Relaxed surfaces of HfTaN (P-3m1)

Miller indices refer to the conventional cell with roughly a = 3.1 Å, c = 10.1 Å. A slab's termination, or an adsorbate's site, needn't be the most stable one. Unless it was free, the lattice is the bulk crystal's, which may come from another functional.

A (01-12) slab (10 Hf, 10 N and 10 Ta atoms), relaxed in r2SCAN:
30
Lattice="3.1513 0 0 0 11.3695 0 0 0 25.0037" pbc="T T F"
Hf 1.576 9.78 7.577
N 0 11.331 7.598
Ta 0 4.286 7.706
N 1.576 5.705 7.655
Hf 1.576 1.524 7.866
Ta 0 7.141 8.044
Hf 0 11.093 9.92
Ta 1.576 5.525 9.985
N 1.576 1.314 10.056
N 0 7.03 10.146
Hf 0 2.906 10.268
Ta 1.576 8.555 10.334
Hf 1.576 1.038 12.312
Ta 0 6.794 12.314
N 0 2.62 12.502
N 1.576 8.305 12.502
Hf 1.576 4.202 12.692
Ta 0 9.816 12.69
Hf 0 2.334 14.735
Ta 1.576 8.055 14.67
N 1.576 3.926 14.948
N 0 9.58 14.857
Ta 1.576 11.085 15.019
Hf 0 5.517 15.083
Ta 0 9.469 16.959
Hf 1.576 3.716 17.138
Ta 0 0.955 17.297
N 1.576 10.905 17.349
N 0 5.279 17.405
Hf 1.576 6.83 17.426

A (01-12) slab with Hf2Ta2 beyond the crystal's formula (20 Hf, 18 N and 20 Ta atoms), relaxed in r2SCAN:
58
Lattice="6.3025 0 0 0 11.3695 0 0 0 25.0037" pbc="T T F"
Hf 1.576 9.812 7.543
N 3.156 0 7.595
N 6.298 0 7.595
Hf 4.727 9.779 7.585
Ta 0.055 4.359 7.741
Ta 3.096 4.359 7.741
N 4.727 5.773 7.673
Hf 4.727 1.547 7.877
Hf 1.576 1.578 7.861
Ta 3.194 7.22 8.042
Ta 6.26 7.22 8.042
Ta 1.576 5.519 9.943
Hf 0.003 11.103 9.912
Hf 3.148 11.103 9.912
N 4.727 1.326 10.049
Ta 4.727 5.529 9.989
N 1.576 1.325 10.051
N 3.152 7.045 10.16
N 6.301 7.045 10.16
Hf 3.153 2.921 10.282
Hf 6.3 2.921 10.282
Ta 1.576 8.555 10.32
Ta 4.727 8.561 10.351
Hf 1.576 1.035 12.305
Hf 4.727 1.032 12.303
Ta 0.005 6.789 12.316
Ta 3.146 6.789 12.316
N 3.155 2.62 12.502
N 6.299 2.62 12.502
N 1.576 8.305 12.502
N 4.727 8.305 12.502
Hf 1.576 4.205 12.698
Hf 4.727 4.208 12.701
Ta 0.005 9.821 12.688
Ta 3.146 9.821 12.688
Hf 3.153 2.319 14.722
Hf 6.3 2.319 14.722
Ta 4.727 8.049 14.653
Ta 1.576 8.055 14.684
N 3.152 9.566 14.843
N 6.301 9.566 14.843
N 1.576 3.916 14.952
N 4.727 3.914 14.955
Ta 4.727 11.081 15.015
Hf 0.003 5.507 15.092
Hf 3.148 5.507 15.092
Ta 1.576 11.091 15.061
Ta 3.194 9.39 16.962
Ta 6.26 9.39 16.962
Hf 1.576 3.663 17.142
Hf 4.727 3.694 17.127
Ta 0.055 0.882 17.263
Ta 3.096 0.882 17.263
N 4.727 10.837 17.331
N 3.156 5.241 17.409
N 6.298 5.241 17.409
Hf 4.727 6.831 17.419
Hf 1.576 6.798 17.46
